Relaxed point defects in GaN (P63mc)

Each is one defect in a periodic cell, named by the atoms that it adds and removes. Nearby atoms may have rearranged, and its site needn't be the most stable one. Unless it was free, the lattice is the bulk crystal's, which may come from another functional.

Hg in place of one Ga atom (Ga35HgN36, charge -1), loosely relaxed in r2SCAN:
72
Lattice="9.5494 0 0 4.7747 8.27 0 0 0 10.3666" pbc="T T T"
Hg 9.575 1.858 0.075
N 4.777 4.592 1.944
N 9.552 7.349 1.941
N 3.184 1.831 1.952
N 6.372 1.832 1.952
N 7.964 4.592 1.953
N 11.139 4.592 1.951
N 6.37 7.352 1.954
N 12.734 7.354 1.952
N 9.553 1.835 2.292
Ga 1.615 0.905 2.644
Ga 4.778 0.916 2.578
Ga 7.942 0.906 2.643
Ga 3.182 3.671 2.577
Ga 6.372 3.671 2.578
Ga 9.552 3.696 2.643
Ga 4.777 6.434 2.579
Ga 7.962 6.431 2.578
Ga 11.143 6.431 2.578
N 4.783 0.918 4.531
N 3.193 3.679 4.529
N 6.37 3.678 4.53
N 4.781 6.432 4.53
N 7.967 6.435 4.53
N 11.146 6.437 4.53
N 1.624 0.908 4.593
N 7.945 0.909 4.592
N 9.558 3.706 4.592
Ga 3.205 1.845 5.186
Ga 6.362 1.844 5.186
Ga 9.559 1.842 5.167
Ga 4.781 4.597 5.178
Ga 7.954 4.605 5.184
Ga 11.16 4.607 5.185
Ga 6.375 7.34 5.185
Ga 12.737 7.341 5.186
Ga 9.556 7.353 5.18
N 3.203 1.847 7.119
N 6.352 1.847 7.119
N 9.553 1.837 7.127
N 4.777 4.592 7.13
N 7.94 4.602 7.116
N 11.163 4.602 7.118
N 6.367 7.327 7.117
N 9.552 7.349 7.133
N 12.737 7.329 7.119
Ga 1.609 0.906 7.742
Ga 7.946 0.909 7.744
Ga 9.551 3.693 7.739
Ga 4.778 0.92 7.786
Ga 3.186 3.674 7.775
Ga 6.369 3.674 7.775
Ga 4.777 6.43 7.776
Ga 7.958 6.429 7.786
Ga 11.147 6.429 7.786
N 1.804 0.795 9.621
N 7.775 0.81 9.626
N 9.552 3.925 9.618
N 4.784 0.924 9.729
N 3.19 3.677 9.728
N 6.37 3.678 9.727
N 4.781 6.431 9.727
N 7.964 6.434 9.726
N 11.151 6.436 9.729
Ga 9.555 7.353 10.346
Ga 3.201 1.829 10.356
Ga 6.365 1.831 10.356
Ga 4.78 4.596 10.358
Ga 7.963 4.611 10.357
Ga 11.146 4.613 10.357
Ga 6.384 7.345 10.358
Ga 12.728 7.351 10.357

Hg in place of one Ga atom (Ga35HgN36, charge +1, atomic moments summing to 1.6 μB), relaxed in r2SCAN:
72
Lattice="9.5494 0 0 4.7747 8.27 0 0 0 10.3666" pbc="T T T"
Ga 3.217 1.846 0.004
Hg 9.599 1.829 0.043
Ga 6.347 1.862 0.014
Ga 7.936 4.631 0.016
Ga 11.176 4.622 0.016
Ga 6.391 7.31 0.003
Ga 12.74 7.309 0.012
N 3.182 1.839 1.949
N 4.775 4.595 1.945
N 9.553 7.354 1.944
N 6.369 1.841 1.954
N 7.958 4.602 1.959
N 11.141 4.6 1.957
N 6.367 7.358 1.95
N 12.737 7.36 1.953
N 9.542 1.866 2.229
Ga 1.624 0.905 2.635
Ga 4.775 0.917 2.588
Ga 7.924 0.906 2.645
Ga 3.186 3.679 2.591
Ga 6.365 3.682 2.595
Ga 4.778 6.431 2.589
Ga 7.962 6.442 2.592
Ga 11.141 6.44 2.592
Ga 9.547 3.733 2.657
N 4.782 0.92 4.533
N 3.19 3.682 4.536
N 6.371 3.681 4.54
N 4.78 6.43 4.532
N 7.966 6.437 4.536
N 11.146 6.438 4.538
N 1.605 0.917 4.578
N 7.956 0.917 4.587
N 9.556 3.699 4.596
Ga 3.204 1.849 5.172
Ga 6.359 1.848 5.179
Ga 9.557 1.846 5.184
Ga 4.78 4.597 5.18
Ga 7.951 4.607 5.187
Ga 11.16 4.607 5.186
Ga 6.371 7.336 5.172
Ga 12.739 7.337 5.175
Ga 9.555 7.355 5.178
N 3.201 1.843 7.114
N 6.358 1.843 7.124
N 4.775 4.587 7.133
N 7.948 4.594 7.131
N 11.154 4.593 7.132
N 6.368 7.32 7.109
N 9.553 7.347 7.13
N 12.738 7.326 7.117
N 9.557 1.827 7.153
Ga 1.627 0.887 7.709
Ga 7.942 0.896 7.705
Ga 9.55 3.687 7.729
Ga 4.779 0.914 7.758
Ga 3.188 3.67 7.768
Ga 6.366 3.674 7.769
Ga 4.78 6.422 7.763
Ga 7.963 6.428 7.766
Ga 11.141 6.428 7.761
N 1.795 0.786 9.619
N 7.779 0.807 9.633
N 4.791 0.915 9.713
N 3.187 3.674 9.726
N 6.374 3.68 9.726
N 9.547 3.903 9.658
N 4.784 6.431 9.722
N 7.976 6.435 9.713
N 11.144 6.44 9.715
Ga 4.779 4.593 10.365
Ga 9.553 7.351 10.364

Hg in place of one Ga atom (Ga35HgN36, atomic moments summing to 0.8 μB), loosely relaxed in r2SCAN:
72
Lattice="9.5494 0 0 4.7747 8.27 0 0 0 10.3666" pbc="T T T"
Ga 3.207 1.84 0.001
Ga 6.354 1.861 0.011
Ga 7.955 4.627 0.002
Ga 6.391 7.326 0.003
Ga 12.744 7.323 0.011
Hg 9.597 1.87 0.073
N 3.182 1.831 1.949
N 4.775 4.591 1.946
N 11.138 4.593 1.949
N 9.553 7.35 1.943
N 6.374 1.834 1.954
N 7.962 4.594 1.954
N 6.37 7.35 1.955
N 12.737 7.355 1.955
N 9.552 1.836 2.259
Ga 1.616 0.899 2.649
Ga 4.777 0.915 2.585
Ga 3.181 3.672 2.585
Ga 6.37 3.677 2.588
Ga 9.548 3.703 2.648
Ga 4.78 6.429 2.589
Ga 7.963 6.432 2.587
Ga 11.141 6.431 2.585
Ga 7.939 0.904 2.652
N 4.783 0.919 4.532
N 3.191 3.679 4.532
N 6.369 3.678 4.535
N 4.78 6.43 4.536
N 7.967 6.436 4.533
N 11.146 6.437 4.532
N 1.62 0.909 4.591
N 7.947 0.911 4.594
N 9.556 3.703 4.591
Ga 3.204 1.846 5.181
Ga 6.36 1.846 5.183
Ga 9.56 1.843 5.166
Ga 4.779 4.596 5.181
Ga 7.952 4.606 5.182
Ga 11.159 4.606 5.182
Ga 6.375 7.338 5.182
Ga 12.737 7.339 5.183
Ga 9.555 7.353 5.178
N 3.201 1.846 7.12
N 6.354 1.847 7.124
N 9.555 1.837 7.135
N 4.774 4.589 7.134
N 7.939 4.601 7.117
N 11.16 4.6 7.12
N 6.366 7.325 7.117
N 9.552 7.348 7.132
N 12.737 7.329 7.123
Ga 1.614 0.9 7.72
Ga 7.948 0.909 7.703
Ga 9.548 3.7 7.725
Ga 4.776 0.917 7.766
Ga 3.184 3.673 7.772
Ga 6.367 3.678 7.77
Ga 4.78 6.425 7.77
Ga 7.958 6.428 7.775
Ga 11.143 6.428 7.769
N 1.789 0.788 9.62
N 7.781 0.811 9.622
N 9.54 3.913 9.619
N 4.793 0.918 9.719
N 3.186 3.676 9.727
N 6.372 3.683 9.727
N 4.785 6.431 9.727
N 7.97 6.439 9.72
N 11.151 6.446 9.72
Ga 4.777 4.594 10.365
Ga 11.153 4.615 10.365
Ga 9.552 7.35 10.36

Li in place of one Ga atom (Ga35LiN36, charge -2), loosely relaxed in r2SCAN:
72
Lattice="9.5494 0 0 4.7747 8.27 0 0 0 10.3666" pbc="T T T"
N 9.552 7.349 1.948
N 3.189 1.837 1.954
N 6.366 1.835 1.954
N 9.551 1.835 2.01
N 4.78 4.594 1.956
N 7.961 4.595 1.954
N 11.146 4.595 1.955
N 6.371 7.349 1.955
N 12.733 7.347 1.955
Ga 1.562 0.938 2.563
Ga 4.777 0.921 2.578
Ga 7.993 0.936 2.564
Ga 9.553 3.635 2.562
Ga 3.181 3.671 2.579
Ga 6.377 3.67 2.579
Ga 4.778 6.439 2.579
Ga 7.957 6.429 2.577
Ga 11.147 6.428 2.577
N 1.609 0.917 4.546
N 4.783 0.919 4.539
N 7.957 0.916 4.546
N 3.193 3.679 4.54
N 6.374 3.678 4.54
N 9.558 3.689 4.545
N 4.782 6.435 4.54
N 7.967 6.435 4.539
N 11.147 6.436 4.539
Ga 3.188 1.837 5.185
Ga 6.378 1.836 5.185
Ga 9.557 1.841 5.172
Ga 4.784 4.598 5.184
Ga 7.972 4.596 5.185
Ga 11.144 4.596 5.185
Ga 6.376 7.36 5.185
Ga 9.557 7.353 5.188
Ga 12.738 7.359 5.186
N 3.189 1.841 7.128
N 6.365 1.839 7.128
N 9.552 1.835 7.117
N 4.779 4.594 7.135
N 7.957 4.593 7.129
N 11.149 4.593 7.129
N 6.367 7.346 7.129
N 9.552 7.349 7.14
N 12.736 7.345 7.129
Ga 1.584 0.925 7.823
Ga 4.776 0.924 7.792
Ga 7.97 0.923 7.821
Ga 3.184 3.673 7.785
Ga 6.374 3.671 7.785
Ga 9.553 3.661 7.823
Ga 4.777 6.436 7.785
Ga 7.954 6.427 7.793
Ga 11.149 6.426 7.793
N 1.643 0.901 9.711
N 4.781 0.929 9.735
N 7.924 0.899 9.712
N 3.198 3.682 9.732
N 6.37 3.679 9.731
N 9.56 3.724 9.711
N 4.781 6.432 9.731
N 7.957 6.429 9.735
N 11.155 6.429 9.735
Ga 9.555 7.352 10.349
Ga 3.153 1.825 10.352
Ga 6.411 1.821 10.352
Li 9.549 1.839 10.362
Ga 4.785 4.599 10.364
Ga 8.001 4.57 10.352
Ga 11.115 4.571 10.353
Ga 6.369 7.398 10.352
Ga 12.742 7.396 10.353

Li in place of one Ga atom (Ga35LiN36, atomic moments summing to 1.5 μB), loosely relaxed in r2SCAN:
72
Lattice="9.5494 0 0 4.7747 8.27 0 0 0 10.3666" pbc="T T T"
Ga 3.168 1.849 0.007
Li 9.588 1.84 -0.001
Ga 6.387 1.858 0.014
Ga 4.782 4.599 0.004
Ga 7.967 4.591 0.013
Ga 11.15 4.579 0.017
Ga 6.367 7.365 0.001
Ga 9.553 7.353 0.001
Ga 12.755 7.352 0.012
N 3.189 1.842 1.954
N 6.363 1.843 1.958
N 9.548 1.852 2.004
N 4.777 4.596 1.955
N 7.957 4.602 1.962
N 11.146 4.6 1.962
N 6.369 7.352 1.953
N 9.552 7.353 1.952
N 12.735 7.352 1.957
Ga 1.578 0.931 2.562
Ga 4.775 0.919 2.591
Ga 7.974 0.932 2.569
Ga 3.185 3.677 2.595
Ga 6.37 3.68 2.596
Ga 9.549 3.662 2.58
Ga 4.78 6.436 2.59
Ga 7.959 6.437 2.592
Ga 11.143 6.435 2.593
N 1.602 0.921 4.536
N 4.783 0.921 4.543
N 7.964 0.921 4.542
N 3.191 3.682 4.545
N 6.375 3.681 4.548
N 4.783 6.433 4.54
N 7.968 6.435 4.545
N 11.147 6.435 4.546
N 9.558 3.685 4.551
Ga 3.19 1.841 5.174
Ga 6.375 1.841 5.176
Ga 9.56 1.84 5.166
Ga 4.782 4.598 5.184
Ga 7.968 4.598 5.185
Ga 11.147 4.597 5.184
Ga 6.374 7.354 5.174
Ga 9.557 7.355 5.186
Ga 12.741 7.352 5.173
N 3.19 1.837 7.124
N 6.367 1.836 7.129
N 9.555 1.825 7.127
N 4.777 4.589 7.136
N 7.961 4.587 7.139
N 11.143 4.586 7.139
N 6.369 7.339 7.121
N 9.552 7.346 7.139
N 12.735 7.339 7.125
Ga 1.602 0.907 7.785
Ga 4.777 0.917 7.771
Ga 7.963 0.91 7.77
Ga 3.187 3.669 7.776
Ga 6.369 3.672 7.776
Ga 9.55 3.654 7.789
Ga 4.78 6.428 7.77
Ga 7.959 6.426 7.777
Ga 11.143 6.425 7.774
N 1.67 0.876 9.694
N 4.783 0.923 9.726
N 7.877 0.87 9.691
N 3.195 3.681 9.728
N 6.371 3.682 9.729
N 9.554 3.766 9.711
N 4.783 6.431 9.724
N 7.965 6.433 9.728
N 11.147 6.432 9.728

Li in place of one Ga atom (Ga35LiN36, charge -1, atomic moments summing to 0.8 μB), loosely relaxed in r2SCAN:
72
Lattice="9.5494 0 0 4.7747 8.27 0 0 0 10.3666" pbc="T T T"
Ga 3.155 1.842 0.003
Ga 6.391 1.861 0.014
Li 9.6 1.872 0.035
Ga 4.784 4.599 0.002
Ga 12.76 7.357 0.013
N 9.554 7.351 1.949
N 3.187 1.837 1.955
N 6.366 1.838 1.959
N 9.546 1.832 1.997
N 4.777 4.593 1.955
N 7.959 4.596 1.953
N 11.145 4.594 1.953
N 6.371 7.347 1.954
N 12.735 7.347 1.96
Ga 1.56 0.932 2.569
Ga 4.774 0.918 2.587
Ga 7.99 0.934 2.579
Ga 9.548 3.636 2.566
Ga 3.181 3.673 2.587
Ga 6.375 3.677 2.588
Ga 4.782 6.434 2.589
Ga 7.959 6.429 2.584
Ga 11.143 6.427 2.586
N 1.606 0.917 4.545
N 4.782 0.92 4.543
N 3.192 3.679 4.541
N 6.373 3.679 4.542
N 9.557 3.686 4.543
N 4.783 6.433 4.542
N 7.968 6.436 4.54
N 11.147 6.435 4.542
N 7.957 0.916 4.551
Ga 3.187 1.839 5.18
Ga 6.375 1.84 5.18
Ga 9.559 1.842 5.167
Ga 4.782 4.597 5.183
Ga 7.97 4.597 5.181
Ga 11.144 4.595 5.18
Ga 6.377 7.357 5.181
Ga 9.557 7.353 5.186
Ga 12.739 7.354 5.18
N 3.188 1.839 7.128
N 6.363 1.839 7.131
N 9.553 1.836 7.123
N 4.776 4.591 7.136
N 7.956 4.593 7.126
N 11.147 4.592 7.128
N 6.368 7.344 7.127
N 9.553 7.349 7.14
N 12.736 7.342 7.13
Ga 1.59 0.917 7.801
Ga 4.774 0.921 7.78
Ga 7.969 0.921 7.77
Ga 3.182 3.673 7.779
Ga 6.373 3.677 7.776
Ga 9.55 3.67 7.807
Ga 4.781 6.432 7.776
Ga 7.956 6.427 7.785
Ga 11.146 6.425 7.781
N 1.655 0.885 9.699
N 4.787 0.927 9.732
N 7.876 0.868 9.687
N 3.195 3.682 9.729
N 6.373 3.686 9.727
N 9.554 3.736 9.701
N 4.787 6.431 9.728
N 7.963 6.434 9.731
N 11.156 6.437 9.732
Ga 7.997 4.585 10.36
Ga 11.124 4.569 10.365
Ga 6.378 7.38 10.363
Ga 9.554 7.351 10.361

Si in place of one N atom (Ga36N35Si, charge -1), relaxed in r2SCAN:
72
Lattice="9.5494 0 0 4.7747 8.27 0 0 0 10.3666" pbc="T T T"
Ga 3.177 1.829 0.002
Ga 6.386 1.83 0.003
Ga 4.782 4.601 0.022
Ga 7.983 4.594 0.004
Ga 11.129 4.595 0.002
Ga 6.377 7.377 0.005
Ga 9.555 7.355 0.005
Ga 12.735 7.377 0.004
N 3.252 1.835 1.948
N 6.297 1.836 1.949
Si 9.547 1.829 1.921
N 11.171 4.652 1.949
N 4.778 4.597 1.963
N 7.932 4.65 1.951
N 6.404 7.297 1.951
N 12.696 7.291 1.95
N 9.55 7.35 1.958
Ga 4.775 0.912 2.594
Ga 3.176 3.671 2.574
Ga 6.379 3.67 2.577
Ga 4.777 6.447 2.577
Ga 7.964 6.433 2.593
Ga 11.135 6.433 2.594
Ga 1.757 0.829 2.689
Ga 7.791 0.824 2.686
Ga 9.554 3.856 2.686
N 4.781 0.917 4.546
N 3.19 3.681 4.536
N 6.37 3.681 4.537
N 4.78 6.435 4.538
N 7.968 6.438 4.547
N 11.142 6.439 4.547
N 1.653 0.891 4.645
N 7.91 0.892 4.644
N 9.555 3.742 4.644
Ga 9.555 1.842 5.113
Ga 3.217 1.857 5.203
Ga 6.345 1.856 5.203
Ga 4.78 4.599 5.179
Ga 7.938 4.616 5.203
Ga 11.173 4.616 5.203
Ga 6.374 7.324 5.203
Ga 12.736 7.325 5.203
Ga 9.555 7.355 5.192
N 9.549 1.836 7.097
N 3.209 1.855 7.136
N 6.34 1.856 7.135
N 4.775 4.594 7.141
N 7.93 4.608 7.135
N 11.169 4.606 7.136
N 6.365 7.319 7.136
N 12.736 7.319 7.137
N 9.55 7.351 7.142
Ga 1.612 0.906 7.692
Ga 7.937 0.907 7.694
Ga 9.549 3.698 7.692
Ga 4.775 0.919 7.797
Ga 3.188 3.678 7.799
Ga 6.362 3.678 7.798
Ga 4.775 6.427 7.799
Ga 7.959 6.432 7.798
Ga 11.141 6.432 7.797
N 1.651 0.893 9.608
N 7.914 0.896 9.611
N 9.556 3.743 9.608
N 4.782 0.92 9.733
N 3.188 3.68 9.746
N 6.375 3.68 9.745
N 4.781 6.441 9.746
N 7.966 6.438 9.734
N 11.146 6.439 9.734
Ga 9.559 1.847 10.097

Si in place of one N atom (Ga36N35Si, charge +1, atomic moments summing to 1.4 μB), relaxed in r2SCAN:
72
Lattice="9.5494 0 0 4.7747 8.27 0 0 0 10.3666" pbc="T T T"
Ga 4.78 4.598 0.008
N 3.22 1.848 1.935
N 6.328 1.852 1.939
Si 9.546 1.857 1.858
N 6.385 7.316 1.941
N 4.77 4.601 1.956
N 7.937 4.63 1.951
N 11.147 4.62 1.954
N 12.718 7.333 1.951
N 9.55 7.355 1.956
Ga 4.777 0.911 2.595
Ga 3.183 3.689 2.593
Ga 6.36 3.693 2.594
Ga 4.776 6.431 2.592
Ga 7.968 6.433 2.595
Ga 11.129 6.436 2.6
Ga 1.836 0.776 2.707
Ga 7.723 0.805 2.743
Ga 9.528 3.911 2.763
N 4.778 0.924 4.536
N 3.185 3.688 4.537
N 6.368 3.687 4.541
N 4.777 6.437 4.537
N 7.965 6.445 4.54
N 11.142 6.444 4.542
N 1.622 0.909 4.604
N 7.924 0.906 4.635
N 9.55 3.74 4.662
Ga 3.217 1.87 5.2
Ga 6.335 1.87 5.213
Ga 9.55 1.855 5.167
Ga 4.777 4.602 5.191
Ga 7.924 4.627 5.225
Ga 11.177 4.625 5.222
Ga 6.366 7.32 5.202
Ga 12.738 7.319 5.213
Ga 9.553 7.359 5.198
N 9.553 1.831 7.127
N 3.209 1.854 7.124
N 6.346 1.854 7.138
N 4.775 4.594 7.142
N 11.163 4.606 7.15
N 6.367 7.319 7.125
N 12.734 7.322 7.138
N 9.552 7.35 7.143
N 7.936 4.606 7.15
Ga 1.632 0.894 7.679
Ga 7.928 0.9 7.694
Ga 9.549 3.702 7.704
Ga 4.776 0.916 7.787
Ga 3.19 3.679 7.793
Ga 6.36 3.681 7.798
Ga 4.777 6.424 7.791
Ga 7.962 6.434 7.795
Ga 11.14 6.433 7.799
N 1.677 0.873 9.6
N 7.924 0.891 9.629
N 9.558 3.707 9.649
N 4.791 0.917 9.732
N 3.188 3.677 9.743
N 6.374 3.679 9.746
N 4.782 6.438 9.742
N 7.973 6.428 9.738
N 11.146 6.432 9.744
Ga 9.59 1.796 9.996
Ga 3.192 1.831 10.333
Ga 6.384 1.835 10.339
Ga 6.383 7.356 10.344
Ga 12.736 7.361 10.349
Ga 7.976 4.59 10.358
Ga 11.136 4.591 10.356
Ga 9.556 7.353 10.365

Si in place of one N atom (Ga36N35Si, charge +3), loosely relaxed in r2SCAN:
72
Lattice="9.5494 0 0 4.7747 8.27 0 0 0 10.3666" pbc="T T T"
Ga 6.383 7.322 0
Ga 9.566 7.332 0.01
Ga 7.932 4.594 0.123
Si 10.155 2.972 1.575
N 3.333 1.814 1.935
N 6.412 1.862 1.947
N 11.196 4.425 1.902
N 4.72 4.642 1.922
N 12.702 7.318 1.944
N 6.318 7.445 1.937
N 7.714 4.78 2.048
N 9.56 7.308 1.956
Ga 1.641 0.999 2.486
Ga 4.834 0.864 2.597
Ga 3.265 3.631 2.605
Ga 6.218 3.709 2.593
Ga 11.092 6.322 2.576
Ga 4.779 6.456 2.586
Ga 7.893 6.566 2.625
Ga 7.777 0.794 2.673
Ga 8.844 3.734 3.148
N 4.814 0.902 4.533
N 1.586 0.96 4.491
N 3.2 3.665 4.534
N 6.367 3.68 4.548
N 4.784 6.429 4.527
N 11.135 6.406 4.513
N 7.97 0.911 4.566
N 7.947 6.488 4.568
N 9.459 3.721 4.94
Ga 3.219 1.826 5.14
Ga 9.569 1.769 5.219
Ga 6.352 1.857 5.203
Ga 4.764 4.604 5.2
Ga 11.203 4.608 5.169
Ga 9.562 7.349 5.201
Ga 12.735 7.299 5.162
Ga 6.345 7.387 5.156
Ga 7.78 4.747 5.339
N 3.232 1.816 7.077
N 6.365 1.842 7.13
N 4.789 4.578 7.139
N 11.18 4.576 7.146
N 6.377 7.308 7.1
N 9.557 7.322 7.144
N 12.731 7.298 7.098
N 7.899 4.618 7.246
N 9.565 1.782 7.29
Ga 9.531 3.693 7.281
Ga 1.729 0.837 7.692
Ga 7.866 0.83 7.71
Ga 3.219 3.631 7.747
Ga 4.796 0.891 7.769
Ga 6.34 3.651 7.84
Ga 4.785 6.413 7.766
Ga 7.967 6.449 7.839
Ga 11.141 6.415 7.766
N 1.71 0.846 9.635
N 4.828 0.883 9.716
N 7.936 0.853 9.674
Ga 9.595 1.711 9.652
N 3.238 3.628 9.683
N 4.794 6.421 9.715
N 11.153 6.411 9.716
N 6.402 3.654 9.772
N 7.989 6.389 9.773
Ga 3.257 1.805 10.348
N 9.601 3.491 10.312
Ga 4.797 4.588 10.347
Ga 11.276 4.616 10.267
Ga 6.395 1.818 10.357
Ga 12.756 7.316 10.355

Si in place of one N atom (Ga36N35Si, atomic moments summing to 0.7 μB), loosely relaxed in r2SCAN:
72
Lattice="9.5494 0 0 4.7747 8.27 0 0 0 10.3666" pbc="T T T"
Ga 4.779 4.597 0.013
Ga 9.558 7.356 0.002
N 6.339 1.839 1.948
Si 9.563 1.85 1.888
N 7.916 4.659 1.943
N 6.401 7.275 1.942
N 12.719 7.315 1.948
N 3.21 1.824 1.952
N 4.761 4.581 1.958
N 11.149 4.629 1.951
N 9.558 7.356 1.957
Ga 4.772 0.912 2.594
Ga 3.167 3.668 2.586
Ga 6.368 3.686 2.583
Ga 4.784 6.422 2.582
Ga 7.972 6.437 2.596
Ga 11.135 6.43 2.594
Ga 1.749 0.761 2.709
Ga 7.757 0.791 2.742
Ga 9.504 3.884 2.703
N 4.788 0.922 4.54
N 3.189 3.68 4.537
N 6.372 3.684 4.536
N 4.784 6.432 4.536
N 7.974 6.443 4.545
N 11.15 6.444 4.541
N 1.647 0.892 4.637
N 7.928 0.9 4.644
N 9.554 3.741 4.638
Ga 9.567 1.852 5.142
Ga 3.221 1.857 5.203
Ga 6.345 1.866 5.21
Ga 4.779 4.596 5.185
Ga 7.935 4.621 5.208
Ga 11.175 4.62 5.204
Ga 6.376 7.318 5.209
Ga 12.746 7.318 5.212
Ga 9.561 7.359 5.195
N 9.557 1.841 7.11
N 3.213 1.854 7.133
N 6.348 1.856 7.137
N 4.776 4.594 7.141
N 7.932 4.61 7.135
N 11.171 4.611 7.134
N 6.367 7.319 7.135
N 12.74 7.325 7.139
N 9.556 7.354 7.143
Ga 1.623 0.902 7.69
Ga 7.943 0.909 7.695
Ga 9.552 3.711 7.689
Ga 4.779 0.92 7.796
Ga 3.189 3.678 7.794
Ga 6.364 3.682 7.796
Ga 4.78 6.425 7.797
Ga 7.963 6.435 7.794
Ga 11.145 6.434 7.797
N 1.657 0.889 9.609
N 7.927 0.901 9.621
N 9.557 3.749 9.608
N 4.788 0.923 9.739
N 3.185 3.677 9.744
N 6.376 3.681 9.744
N 4.784 6.437 9.744
N 7.972 6.441 9.731
N 11.152 6.443 9.739
Ga 9.574 1.854 10.05
Ga 3.179 1.828 10.355
Ga 6.392 1.835 10.35
Ga 7.98 4.6 10.359
Ga 11.131 4.598 10.358
Ga 6.381 7.367 10.359
Ga 12.743 7.374 10.353

Si in place of one N atom (Ga36N35Si, charge +2, atomic moments summing to 2 μB), relaxed in r2SCAN:
72
Lattice="9.5494 0 0 4.7747 8.27 0 0 0 10.3666" pbc="T T T"
Ga 4.78 4.598 0.008
Ga 9.555 7.355 0
Si 9.554 1.842 1.826
N 3.219 1.846 1.946
N 6.333 1.847 1.945
N 7.939 4.621 1.947
N 11.167 4.62 1.943
N 6.379 7.322 1.95
N 12.725 7.317 1.947
N 4.778 4.595 1.956
N 9.551 7.35 1.957
Ga 4.778 0.904 2.605
Ga 3.199 3.685 2.602
Ga 6.359 3.686 2.603
Ga 4.78 6.42 2.603
Ga 7.965 6.437 2.6
Ga 11.132 6.44 2.604
Ga 1.846 0.773 2.731
Ga 7.714 0.777 2.727
Ga 9.55 3.976 2.731
N 4.78 0.919 4.542
N 3.19 3.681 4.542
N 6.369 3.681 4.544
N 4.78 6.432 4.544
N 7.967 6.438 4.542
N 11.143 6.438 4.542
N 1.622 0.906 4.617
N 7.937 0.907 4.616
N 9.553 3.711 4.616
Ga 9.554 1.842 5.185
Ga 3.222 1.866 5.211
Ga 6.339 1.866 5.211
Ga 4.779 4.598 5.196
Ga 7.924 4.617 5.212
Ga 11.184 4.616 5.212
Ga 6.368 7.312 5.211
Ga 12.742 7.313 5.211
Ga 9.554 7.355 5.201
N 3.203 1.85 7.139
N 6.346 1.852 7.14
N 4.775 4.593 7.144
N 7.936 4.607 7.141
N 11.162 4.605 7.14
N 6.366 7.324 7.139
N 12.735 7.324 7.139
N 9.55 7.351 7.144
N 9.549 1.837 7.159
Ga 1.637 0.89 7.69
Ga 7.913 0.891 7.691
Ga 9.548 3.728 7.69
Ga 4.775 0.914 7.791
Ga 3.192 3.68 7.792
Ga 6.358 3.681 7.794
Ga 4.776 6.421 7.793
Ga 7.963 6.435 7.794
Ga 11.137 6.435 7.791
N 1.644 0.893 9.658
N 4.781 0.918 9.737
N 7.92 0.897 9.657
N 3.187 3.678 9.742
N 6.374 3.679 9.743
N 9.554 3.737 9.657
N 4.781 6.438 9.743
N 7.966 6.438 9.739
N 11.144 6.439 9.737
Ga 9.556 1.844 9.855
Ga 3.197 1.842 10.348
Ga 6.365 1.843 10.348
Ga 11.152 4.606 10.347
Ga 7.958 4.604 10.355
Ga 6.374 7.347 10.356
Ga 12.736 7.348 10.35
